Relaxed surfaces of LiTaN2 (R-3m)

Miller indices refer to the conventional cell with roughly a = 3.1 Å, c = 15.1 Å. A slab's termination, or an adsorbate's site, needn't be the most stable one. Unless it was free, the lattice is the bulk crystal's, which may come from another functional.

A (0001) slab (6 Li, 12 N and 6 Ta atoms), relaxed in r2SCAN+rVV10:
24
Lattice="3.0774 0 0 0 5.3301 0 0 0 29.9756" pbc="T T F"
Li 0 0.07 7.836
N 1.539 4.474 8.802
N 0 1.717 8.877
Ta 0 3.434 9.777
Ta 1.539 0.844 10.116
N 1.539 2.675 11.013
N 0 5.313 11.101
Li 1.539 4.38 12.436
Li 0 1.823 12.507
N 1.539 0.893 13.891
N 0 3.549 13.882
Ta 0 0 14.988
Ta 1.539 2.665 14.988
N 0 1.781 16.094
N 1.539 4.437 16.085
Li 1.539 0.95 17.539
Li 0 3.507 17.469
N 0 0.017 18.874
N 1.539 2.655 18.962
Ta 1.539 4.487 19.86
Ta 0 1.896 20.199
N 0 3.613 21.098
N 1.539 0.857 21.173
Li 0 5.26 22.14

A (0001) slab (3 Li, 6 N and 3 Ta atoms), relaxed in r2SCAN+rVV10 with the first 4 atoms held:
12
Lattice="3.0774 0 0 -1.5387 2.6651 0 0 0 28.5647" pbc="T T F"
Li 0 1.777 12.475
N 1.539 0.888 13.886
Ta 0 0 14.988
N 0 1.777 16.09
Li 0 0 7.676
N 0 1.777 8.685
Ta 1.539 0.888 9.91
N 0 0 10.976
Li 1.539 0.888 17.604
N 0 0 18.879
Ta 0 1.777 20.078
N 1.539 0.888 21.03

A (10-14) slab (7 Li, 14 N and 7 Ta atoms), relaxed in r2SCAN+rVV10:
28
Lattice="3.0774 0 0 0 6.1546 0 0 0 28.1346" pbc="T T F"
N 0 3.275 7.426
Li 1.539 1.642 7.463
N 0 6.05 7.626
Ta 1.539 4.496 7.679
Ta 0 0.142 9.586
N 1.539 4.732 9.605
N 1.539 1.451 9.781
Li 0 3.159 9.823
N 0 0.138 11.78
Li 1.539 4.618 11.844
Ta 1.539 1.496 11.932
N 0 2.951 11.992
N 1.539 1.656 13.981
Li 0 0 14.067
Ta 0 3.077 14.067
N 1.539 4.499 14.154
N 0 3.204 16.143
Ta 1.539 4.659 16.202
Li 1.539 1.536 16.29
N 0 6.016 16.354
Li 0 2.996 18.312
N 1.539 4.703 18.354
N 1.539 1.422 18.53
Ta 0 6.012 18.548
N 0 0.104 20.508
Ta 1.539 1.658 20.455
N 0 2.88 20.708
Li 1.539 4.513 20.672

A (10-17) slab (14 Li, 28 N and 14 Ta atoms), relaxed in r2SCAN+rVV10:
56
Lattice="6.1547 0 0 -1.5387 7.9952 0 0 0 26.6256" pbc="T T F"
Li 4.612 7.597 7.439
N -0.045 6.376 7.979
N 3.121 6.37 7.98
Ta 1.541 4.948 8.468
Ta 4.617 4.91 8.524
N 0.017 3.678 8.622
N 3.061 3.681 8.643
Li 4.596 2.212 9.222
Li 1.552 2.252 9.214
N -0.002 0.526 9.538
N 3.08 0.552 9.648
Ta 0.007 7.228 9.754
Ta 3.07 7.224 9.763
N 1.537 5.734 10.227
N 4.619 5.722 10.274
Li 0.015 4.17 10.872
Li 3.062 4.164 10.866
N 1.53 2.57 11.364
N 4.625 2.571 11.36
Ta 3.076 1.127 11.686
Ta 0.003 1.169 11.709
N -0.005 7.801 11.886
N 3.083 7.799 11.887
Li 4.62 6.243 12.345
Li 1.535 6.223 12.36
N 3.074 4.643 12.997
N 0.002 4.66 13.013
Ta 1.554 3.247 13.325
Ta 4.601 3.267 13.3
N -0.002 1.854 13.612
N 3.081 1.872 13.629
Li 1.534 0.272 14.281
Li 4.62 0.291 14.266
N 1.533 6.711 14.739
N 4.621 6.709 14.74
Ta -0.003 5.345 14.917
Ta 3.079 5.388 14.939
N 1.53 3.944 15.266
N 4.625 3.944 15.262
Li -0.015 2.345 15.754
Li 3.093 2.35 15.76
N 1.535 0.793 16.352
N 4.617 0.78 16.399
Ta 1.546 7.286 16.863
Ta 4.609 7.282 16.871
N 3.075 5.962 16.977
N 0.002 5.989 17.087
Li 1.559 4.303 17.403
Li 4.602 4.263 17.412
N -0.017 2.837 18.004
N 3.093 2.834 17.982
Ta 1.538 1.605 18.102
Ta 4.614 1.567 18.158
N 0.045 0.139 18.647
N 3.033 0.144 18.646
Li 0.004 6.913 19.186

A (1 0 -1 10) slab (8 Li, 16 N and 8 Ta atoms), relaxed in r2SCAN+rVV10:
32
Lattice="3.0774 0 0 0 10.2064 0 0 0 25.1283" pbc="T T F"
N 0 1.668 7.455
Ta 1.539 0.361 8.164
Li 0 5.48 8.31
N 0 9.341 8.525
N 1.539 4.175 8.696
Ta 0 2.824 8.969
Li 1.539 8.052 9.349
N 1.539 1.475 9.757
N 0 6.431 10.065
Li 0 0.068 10.668
Ta 1.539 5.01 10.738
N 0 3.769 11.092
N 1.539 8.733 11.383
Li 1.539 2.253 11.748
Ta 0 7.45 11.8
N 1.539 6.096 12.435
N 0 0.863 12.693
Ta 1.539 9.715 13.328
Li 0 4.705 13.381
N 0 8.433 13.745
N 1.539 3.19 14.036
Ta 0 1.949 14.39
Li 1.539 6.891 14.46
N 1.539 0.528 15.064
N 0 5.484 15.371
Li 0 9.113 15.779
Ta 1.539 4.135 16.16
N 0 2.784 16.432
N 1.539 7.824 16.603
Li 1.539 1.479 16.818
Ta 0 6.598 16.964
N 1.539 5.291 17.674
